Relaxed structures from a DFT study of As on Ga's site at the Ga core of the Frank partial of vacancy type in GaAs (F-43m)

They can include metastable forms and reference structures, such as a clean host or a free molecule. Learned potentials proposed many of the starting structures, and made any amorphous part.

The defect in the dipole's cell (As309Ga307, charge +1, net moment 1 μB), relaxed in r2SCAN:
616
Lattice="21.3215 -21.2769 -1.8854 20.0624 21.2769 1.9412 0 0 16.0337" pbc="T T T"
As 23.971 -11.873 0.049
Ga 26.289 -11.04 0.028
As 26.292 -8.58 0.034
Ga 28.537 -7.612 0.009
As 33.072 -7.455 0.029
Ga 7.866 -6.642 0.043
Ga 35.278 -6.264 0.047
As 28.509 -5.199 0.028
Ga 24.01 -4.545 0.042
As 7.917 -4.173 0.031
Ga 30.558 -3.89 0.038
As 35.288 -3.737 0.041
Ga 10.28 -3.62 -0.032
Ga 3.356 -2.956 0.029
Ga 37.647 -2.852 0.049
As 24.106 -2.109 0.041
Ga 29.56 -1.699 0
Ga 26.369 -1.227 0.019
As 3.5 -0.472 0.04
As 37.734 -0.356 0.036
As 19.112 -18.341 0.086
Ga 21.499 -17.578 0.091
As 21.586 -15.115 0.07
Ga 23.943 -14.337 0.059
Ga 16.951 -14.1 0.075
As 17.002 -11.637 0.069
Ga 19.349 -10.948 0.064
Ga 12.429 -10.409 0.077
As 19.38 -8.499 0.062
As 12.445 -7.955 0.089
Ga 21.702 -7.754 0.052
Ga 14.814 -7.394 0.059
As 21.71 -5.308 0.054
As 14.847 -4.962 0.061
Ga 17.192 -4.33 0.066
As 17.245 -1.911 0.089
Ga 19.557 -1.173 0.067
Ga 12.703 -0.596 0.094
Ga 14.951 2.118 0.216
As 12.597 1.736 0.869
Ga 9.471 7.569 1.784
As 7.36 6.184 1.937
As 14.09 7.656 1.923
As 9.533 10.029 1.874
As 16.306 11.027 1.948
Ga 11.685 11.332 1.911
Ga 27.46 -14.291 2.034
As 27.475 -11.788 2.039
Ga 29.687 -10.625 2.014
As 29.764 -8.16 2.029
Ga 25.153 -7.764 2.041
Ga 31.897 -6.791 2.038
As 25.155 -5.309 2.044
Ga 27.411 -4.375 2.034
As 31.9 -4.276 2.036
As 4.507 -3.836 2.031
Ga 6.896 -3.167 2.033
Ga 34.071 -2.944 2.04
As 27.738 -1.934 2.041
Ga 22.99 -1.254 2.045
As 7.175 -0.654 2.022
As 34.12 -0.317 2.016
Ga 4.816 0.317 2.019
Ga 38.962 0.456 2.045
Ga 31.953 0.972 1.972
As 22.969 1.175 2.047
Ga 25.257 1.983 1.982
As 4.97 2.818 2.009
As 32.17 3.459 2.002
Ga 7.376 3.606 2.017
Ga 34.556 4.033 2.017
As 25.276 4.378 2.02
As 18.53 4.525 2.044
Ga 27.623 4.901 1.997
Ga 20.813 5.309 2.024
As 34.654 6.517 2.009
As 27.729 7.337 2.019
As 20.839 7.746 1.993
Ga 30.105 7.854 2.003
Ga 23.149 8.487 1.995
Ga 16.334 8.586 1.962
As 30.123 10.311 2
As 23.185 10.928 1.982
Ga 25.525 11.604 1.988
Ga 18.61 11.868 1.963
As 25.564 14.051 1.977
As 18.637 14.324 1.953
Ga 20.977 15.106 1.964
As 21.046 17.565 1.956
As 22.683 -18.406 2.1
Ga 17.95 -17.488 2.09
As 25.12 -15.147 2.066
As 18.067 -15.01 2.078
Ga 20.429 -14.275 2.076
As 20.482 -11.812 2.067
As 13.537 -11.355 2.07
Ga 22.818 -11.043 2.056
Ga 15.893 -10.727 2.072
As 22.844 -8.583 2.054
As 15.919 -8.275 2.073
As 8.96 -7.57 2.054
Ga 18.267 -7.627 2.067
Ga 11.309 -6.966 2.063
As 18.293 -5.19 2.071
As 11.325 -4.483 2.069
Ga 20.606 -4.457 2.06
Ga 13.733 -4.116 2.066
As 20.685 -2.019 2.062
As 13.706 -1.721 2.075
Ga 16.082 -1.077 2.08
As 16.25 1.315 2.092
Ga 18.513 2.096 2.061
Ga 13.99 5.263 2.127
As 11.567 4.746 2.537
As 12.741 1.497 3.385
As 10.848 6.885 3.661
Ga 12.895 8.28 3.905
As 12.891 10.713 3.922
As 15.15 14.249 3.94
As 17.507 17.599 3.945
As 19.976 20.877 3.946
Ga 26.277 -11.041 4.044
As 26.285 -8.579 4.046
As 12.448 -7.942 4.043
Ga 28.517 -7.586 4.026
As 33.078 -7.469 4.041
As 28.506 -5.184 4.036
Ga 24.015 -4.538 4.049
Ga 30.572 -3.898 4.042
As 35.289 -3.739 4.045
Ga 3.356 -2.96 4.027
Ga 29.569 -1.709 3.992
Ga 26.376 -1.23 4.046
As 3.505 -0.476 3.999
As 37.723 -0.354 4.049
Ga 1.168 0.397 3.994
As 30.691 0.441 4.013
Ga 35.38 0.518 4.029
Ga 15.036 2.112 4.028
As 8.553 2.612 4.045
As 35.628 3.049 4.026
Ga 3.752 3.652 3.994
Ga 31.154 4.423 4.039
As 21.898 4.457 4.04
Ga 24.195 5.209 4.043
Ga 17.424 5.349 4.046
As 31.19 6.895 4.015
Ga 33.565 7.459 4.017
As 24.263 7.632 4.003
As 17.434 7.782 3.987
Ga 26.602 8.277 3.987
Ga 19.728 8.59 3.999
As 26.642 10.708 3.986
As 19.746 11.037 3.975
Ga 29.016 11.248 3.998
Ga 15.13 11.771 3.951
Ga 22.071 11.801 3.983
As 22.12 14.256 3.972
Ga 24.474 14.969 3.982
Ga 17.468 15.13 3.954
Ga 19.875 18.4 3.955
As 19.113 -18.342 4.099
Ga 21.5 -17.582 4.105
As 21.584 -15.118 4.083
Ga 23.94 -14.341 4.073
Ga 16.952 -14.103 4.079
As 23.963 -11.876 4.062
As 17.004 -11.64 4.074
Ga 19.351 -10.948 4.071
Ga 12.437 -10.396 4.058
As 19.383 -8.498 4.069
Ga 21.706 -7.753 4.059
Ga 14.813 -7.373 4.083
Ga 7.859 -6.638 4.058
Ga 35.28 -6.268 4.055
As 21.715 -5.305 4.062
As 14.838 -4.936 4.093
Ga 17.188 -4.327 4.076
As 7.902 -4.166 4.062
Ga 37.646 -2.85 4.06
As 24.103 -2.095 4.056
As 17.243 -1.907 4.066
Ga 19.554 -1.167 4.056
Ga 12.708 -0.788 4.134
Ga 8.248 0.11 4.147
As 26.231 1.181 4.087
As 19.549 1.264 4.092
Ga 21.841 2.026 4.051
As 28.717 4.126 4.092
As 15.165 4.505 4.087
Ga 10.269 -3.644 4.175
Ga 11.025 3.091 4.251
As 28.535 1.786 4.726
As 10.353 -1.225 4.814
Ga 9.558 7.324 5.786
As 9.599 9.875 5.832
As 7.348 6.146 5.9
As 13.991 7.525 5.938
Ga 11.685 11.308 5.925
Ga 27.495 -14.312 6.047
As 27.489 -11.804 6.035
Ga 29.717 -10.67 5.957
As 29.776 -8.189 6.003
Ga 31.895 -6.79 6.038
Ga 27.413 -4.38 6.04
As 31.9 -4.272 6.047
As 4.471 -3.851 6.04
As 27.754 -1.942 6.033
Ga 4.668 0.337 6.029
Ga 32.001 0.877 6.043
As 4.953 2.82 5.998
As 32.184 3.407 6.041
Ga 7.376 3.598 6.017
Ga 34.559 4.027 6.034
As 25.304 4.368 6.045
Ga 20.794 5.299 6.048
As 34.655 6.511 6.025
As 27.706 7.469 6.015
As 20.85 7.739 6.001
Ga 30.108 7.879 6.013
Ga 16.245 8.517 5.981
Ga 23.158 8.49 6.007
As 30.132 10.33 6.004
As 23.185 10.928 5.99
As 16.281 10.98 5.961
Ga 25.53 11.585 5.997
Ga 18.589 11.845 5.975
As 25.563 14.037 5.989
As 18.628 14.308 5.962
Ga 20.969 15.098 5.971
As 21.045 17.559 5.961
As 22.695 -18.406 6.113
Ga 17.949 -17.486 6.101
As 25.138 -15.148 6.074
As 18.064 -15.007 6.088
Ga 20.425 -14.274 6.084
As 20.48 -11.811 6.076
As 13.539 -11.313 6.076
Ga 22.814 -11.041 6.066
Ga 15.902 -10.728 6.078
As 22.842 -8.582 6.063
As 15.925 -8.285 6.076
Ga 25.15 -7.761 6.05
As 8.974 -7.576 6.059
Ga 18.269 -7.628 6.074
Ga 11.359 -7.094 6.075
As 25.154 -5.307 6.052
As 18.29 -5.193 6.077
As 11.411 -4.667 6.082
Ga 20.601 -4.462 6.066
Ga 13.746 -4.013 6.1
Ga 6.838 -3.169 6.063
Ga 34.083 -2.959 6.052
As 20.653 -2.027 6.07
As 13.855 -1.569 6.142
Ga 22.961 -1.263 6.06
Ga 16.203 -1.033 6.088
As 6.926 -0.639 6.083
As 34.167 -0.342 6.054
Ga 38.97 0.454 6.057
As 22.884 1.165 6.07
As 16.049 1.369 6.135
Ga 25.13 1.958 6.111
Ga 18.378 2.112 6.082
As 18.498 4.537 6.072
Ga 13.893 5.077 6.073
Ga 27.622 5.081 6.072
As 12.107 3.431 6.384
As 10.383 -1.19 7.341
Ga 28.576 1.864 7.349
As 10.704 6.862 7.843
Ga 12.828 8.201 7.936
As 12.874 10.663 7.935
Ga 26.29 -11.04 8.044
As 26.293 -8.58 8.048
Ga 28.54 -7.614 8.021
As 33.073 -7.456 8.049
As 28.515 -5.201 8.035
As 7.917 -4.173 8.047
Ga 30.564 -3.885 8.048
Ga 10.28 -3.619 7.984
Ga 3.357 -2.957 8.046
Ga 29.535 -1.706 8.046
Ga 26.365 -1.25 8.031
Ga 8.336 0.206 7.963
Ga 1.166 0.398 8.034
As 30.515 0.505 7.981
As 26.37 1.14 8.028
As 8.586 2.82 8.045
As 35.631 3.046 8.041
Ga 3.772 3.652 8.004
As 28.75 4.153 8.015
As 21.903 4.456 8.049
Ga 31.151 4.496 8.015
Ga 24.196 5.216 8.038
As 31.216 6.948 8.017
Ga 33.581 7.5 8.023
As 24.26 7.638 8.02
As 17.442 7.781 7.983
Ga 26.601 8.28 8.042
Ga 19.734 8.588 7.995
As 26.638 10.709 8.014
As 19.746 11.034 7.981
Ga 29.011 11.246 8.008
Ga 15.11 11.756 7.957
Ga 22.07 11.797 7.992
As 15.144 14.243 7.951
As 22.111 14.249 7.98
Ga 24.461 14.958 7.987
Ga 17.465 15.128 7.962
As 17.508 17.6 7.953
Ga 19.882 18.403 7.963
As 20.001 20.88 7.954
As 19.114 -18.342 8.107
Ga 21.5 -17.578 8.109
As 21.586 -15.115 8.087
Ga 23.943 -14.336 8.075
Ga 16.952 -14.098 8.092
As 23.971 -11.873 8.065
As 17.004 -11.634 8.086
Ga 19.35 -10.947 8.081
Ga 12.433 -10.401 8.094
As 19.381 -8.498 8.079
As 12.448 -7.948 8.105
Ga 21.703 -7.755 8.069
Ga 14.816 -7.39 8.075
Ga 7.867 -6.641 8.059
Ga 35.277 -6.264 8.067
As 21.709 -5.309 8.069
As 14.848 -4.959 8.078
Ga 24.009 -4.547 8.058
Ga 17.192 -4.328 8.084
As 35.287 -3.736 8.066
Ga 37.646 -2.852 8.071
As 24.097 -2.11 8.056
As 17.243 -1.91 8.107
Ga 19.554 -1.173 8.089
Ga 12.702 -0.596 8.111
As 3.501 -0.472 8.058
As 37.728 -0.356 8.067
Ga 35.387 0.515 8.066
As 19.543 1.258 8.064
Ga 21.829 2.024 8.081
As 15.105 4.521 8.118
Ga 17.379 5.352 8.083
Ga 14.95 2.118 8.235
Ga 10.728 4.354 8.16
As 12.596 1.736 8.888
Ga 9.471 7.568 9.802
As 14.09 7.656 9.941
As 9.533 10.027 9.892
Ga 11.685 11.331 9.929
Ga 29.686 -10.623 10.03
As 29.761 -8.157 10.046
Ga 27.411 -4.387 10.04
As 4.508 -3.837 10.049
Ga 6.897 -3.168 10.05
As 27.731 -1.952 10.04
As 7.177 -0.654 10.039
As 34.055 -0.299 10.04
Ga 4.818 0.317 10.036
Ga 31.864 1.013 10.02
As 4.971 2.818 10.025
As 32.161 3.487 10.034
Ga 7.376 3.606 10.033
Ga 34.553 4.038 10.037
As 25.293 4.367 10.042
As 7.359 6.183 9.954
As 34.656 6.522 10.028
As 27.726 7.364 10.024
As 20.838 7.748 10.013
Ga 30.105 7.87 10.026
Ga 23.149 8.491 10.022
Ga 16.333 8.586 9.981
As 30.126 10.324 10.015
As 23.185 10.931 10.002
As 16.306 11.027 9.967
Ga 25.525 11.607 10.008
Ga 18.61 11.868 9.982
As 25.564 14.052 9.995
As 18.638 14.324 9.971
Ga 20.977 15.106 9.982
As 21.047 17.565 9.974
As 22.685 -18.406 10.117
Ga 17.945 -17.487 10.107
As 25.12 -15.147 10.082
As 18.066 -15.009 10.095
Ga 20.428 -14.276 10.093
Ga 27.46 -14.29 10.05
As 20.482 -11.812 10.084
As 27.474 -11.787 10.056
As 13.55 -11.333 10.086
Ga 22.818 -11.044 10.072
Ga 15.903 -10.714 10.089
As 22.843 -8.586 10.07
As 15.925 -8.264 10.09
Ga 25.152 -7.768 10.056
As 8.96 -7.567 10.071
Ga 18.272 -7.621 10.084
Ga 11.31 -6.963 10.08
Ga 31.893 -6.788 10.055
As 25.153 -5.315 10.058
As 18.296 -5.185 10.088
As 11.326 -4.481 10.086
Ga 20.609 -4.454 10.077
As 31.892 -4.273 10.055
Ga 13.734 -4.115 10.084
Ga 34.057 -2.933 10.058
As 20.689 -2.017 10.08
As 13.706 -1.72 10.092
Ga 22.993 -1.249 10.069
Ga 16.081 -1.076 10.1
Ga 38.964 0.455 10.068
As 22.985 1.179 10.065
As 16.246 1.316 10.114
Ga 25.287 1.964 10.064
Ga 18.507 2.097 10.09
As 18.527 4.526 10.065
Ga 27.634 4.935 10.056
Ga 13.989 5.262 10.145
Ga 20.811 5.311 10.052
As 11.566 4.745 10.554
As 12.738 1.497 11.404
As 10.847 6.884 11.679
Ga 12.894 8.28 11.923
As 12.891 10.713 11.94
Ga 28.514 -7.582 12.044
Ga 3.358 -2.96 12.044
Ga 29.552 -1.697 12.028
As 3.509 -0.477 12.015
Ga 1.174 0.397 12.01
As 30.536 0.504 12.034
Ga 35.359 0.521 12.04
Ga 15.031 2.112 12.048
As 35.622 3.051 12.044
Ga 3.753 3.652 12.011
As 31.215 6.944 12.033
Ga 33.581 7.487 12.035
As 24.269 7.626 12.02
As 17.434 7.782 12.005
Ga 26.607 8.279 12.009
Ga 19.728 8.591 12.018
As 26.643 10.71 12.005
As 19.747 11.038 11.993
Ga 29.017 11.252 12.017
Ga 15.13 11.772 11.969
Ga 22.071 11.803 12.002
As 15.15 14.25 11.959
As 22.121 14.257 11.989
Ga 24.475 14.968 12.001
Ga 17.468 15.13 11.972
As 17.507 17.599 11.964
Ga 19.876 18.4 11.973
As 19.978 20.877 11.965
As 19.112 -18.342 12.113
Ga 21.499 -17.582 12.12
As 21.583 -15.118 12.1
Ga 23.939 -14.341 12.09
Ga 16.95 -14.103 12.097
As 23.963 -11.876 12.079
As 17.004 -11.639 12.09
Ga 26.276 -11.04 12.061
Ga 19.351 -10.949 12.088
Ga 12.439 -10.389 12.076
As 26.283 -8.579 12.063
As 19.382 -8.499 12.086
As 12.45 -7.937 12.061
Ga 21.705 -7.756 12.076
As 33.075 -7.466 12.058
Ga 14.815 -7.37 12.101
Ga 7.859 -6.639 12.076
Ga 35.276 -6.263 12.071
As 21.714 -5.31 12.078
As 28.498 -5.182 12.054
As 14.84 -4.933 12.11
Ga 24.014 -4.548 12.066
Ga 17.19 -4.325 12.094
As 7.902 -4.166 12.08
Ga 30.556 -3.885 12.057
As 35.282 -3.733 12.06
Ga 37.641 -2.848 12.075
As 24.107 -2.112 12.071
As 17.247 -1.906 12.084
Ga 19.559 -1.166 12.075
Ga 26.369 -1.229 12.058
As 37.709 -0.351 12.062
As 26.399 1.152 12.065
As 19.56 1.265 12.111
Ga 21.856 2.022 12.072
As 8.552 2.612 12.062
As 28.739 4.118 12.065
As 15.163 4.505 12.106
As 21.909 4.455 12.057
Ga 31.127 4.49 12.053
Ga 24.212 5.199 12.066
Ga 17.422 5.35 12.066
Ga 10.269 -3.645 12.193
Ga 12.707 -0.789 12.152
Ga 8.248 0.11 12.164
Ga 11.023 3.092 12.269
As 10.353 -1.226 12.833
Ga 28.617 1.825 12.807
Ga 9.556 7.328 13.803
As 9.597 9.879 13.849
As 7.348 6.147 13.917
Ga 11.684 11.311 13.942
Ga 29.715 -10.665 13.974
As 29.772 -8.184 14.022
Ga 4.669 0.338 14.046
Ga 31.949 0.877 14.032
As 4.954 2.821 14.015
As 32.16 3.416 14.038
Ga 7.376 3.599 14.034
Ga 34.535 4.028 14.046
As 25.339 4.344 14.047
Ga 27.667 5.064 14.044
As 34.654 6.513 14.04
As 13.991 7.526 13.956
As 27.712 7.458 14.032
As 20.853 7.738 14.016
Ga 30.108 7.888 14.031
Ga 16.245 8.518 13.998
Ga 23.162 8.489 14.019
As 30.134 10.338 14.023
As 23.187 10.927 14.007
As 16.281 10.98 13.978
Ga 25.533 11.581 14.017
Ga 18.589 11.846 13.992
As 25.564 14.034 14.009
As 18.628 14.307 13.979
Ga 20.97 15.098 13.989
As 21.046 17.559 13.978
As 22.694 -18.405 14.128
Ga 17.944 -17.486 14.114
As 25.138 -15.148 14.091
As 18.063 -15.008 14.104
Ga 20.424 -14.275 14.101
Ga 27.494 -14.311 14.064
As 20.479 -11.811 14.093
As 27.489 -11.803 14.053
As 13.539 -11.315 14.093
Ga 22.814 -11.042 14.084
Ga 15.901 -10.728 14.094
As 22.841 -8.583 14.081
As 15.926 -8.285 14.093
Ga 25.15 -7.763 14.069
As 8.974 -7.578 14.078
Ga 18.27 -7.628 14.091
Ga 11.359 -7.095 14.094
Ga 31.891 -6.784 14.054
As 25.153 -5.31 14.071
As 18.292 -5.193 14.094
As 11.411 -4.667 14.1
Ga 20.605 -4.46 14.083
Ga 27.409 -4.378 14.064
As 31.891 -4.266 14.062
Ga 13.746 -4.013 14.117
As 4.471 -3.851 14.058
Ga 6.838 -3.169 14.08
Ga 34.075 -2.95 14.066
As 20.663 -2.025 14.086
As 27.749 -1.947 14.06
Ga 22.973 -1.26 14.073
Ga 16.204 -1.034 14.105
As 6.926 -0.639 14.101
As 34.136 -0.334 14.054
Ga 38.972 0.454 14.064
As 22.944 1.168 14.071
Ga 25.219 1.917 14.058
Ga 18.381 2.111 14.097
As 18.501 4.537 14.088
Ga 13.892 5.077 14.091
Ga 20.798 5.297 14.06
As 13.856 -1.569 14.159
As 16.052 1.369 14.151
As 12.105 3.432 14.403
Ga 28.627 1.824 15.281
As 10.383 -1.19 15.359
As 10.704 6.864 15.859
Ga 8.335 0.206 15.98
Ga 1.165 0.399 16.048
As 30.553 0.497 16.032
As 26.409 1.155 16.048
As 35.626 3.046 16.047
Ga 3.772 3.653 16.02
As 28.744 4.116 16.026
Ga 31.134 4.485 16.028
Ga 24.209 5.206 16.019
As 31.216 6.939 16.031
Ga 33.577 7.498 16.037
As 24.264 7.629 16.03
As 17.443 7.781 15.998
Ga 12.828 8.202 15.952
Ga 19.735 8.587 16.009
As 12.874 10.665 15.951
As 26.641 10.696 16.035
As 19.747 11.033 15.997
Ga 29.011 11.244 16.027
Ga 15.109 11.758 15.972
Ga 22.07 11.796 16.007
As 15.144 14.244 15.964
As 22.111 14.248 15.997
Ga 24.461 14.957 16.004
Ga 17.464 15.129 15.978
As 17.508 17.6 15.967
Ga 19.882 18.404 15.978
As 20.003 20.881 15.966
Ga 35.395 0.514 16.055
As 19.559 1.258 16.071
Ga 21.851 2.019 16.068
As 8.585 2.821 16.062
As 15.106 4.521 16.134
As 21.913 4.452 16.058
Ga 17.38 5.352 16.097
Ga 26.608 8.262 16.056
Ga 10.727 4.356 16.177
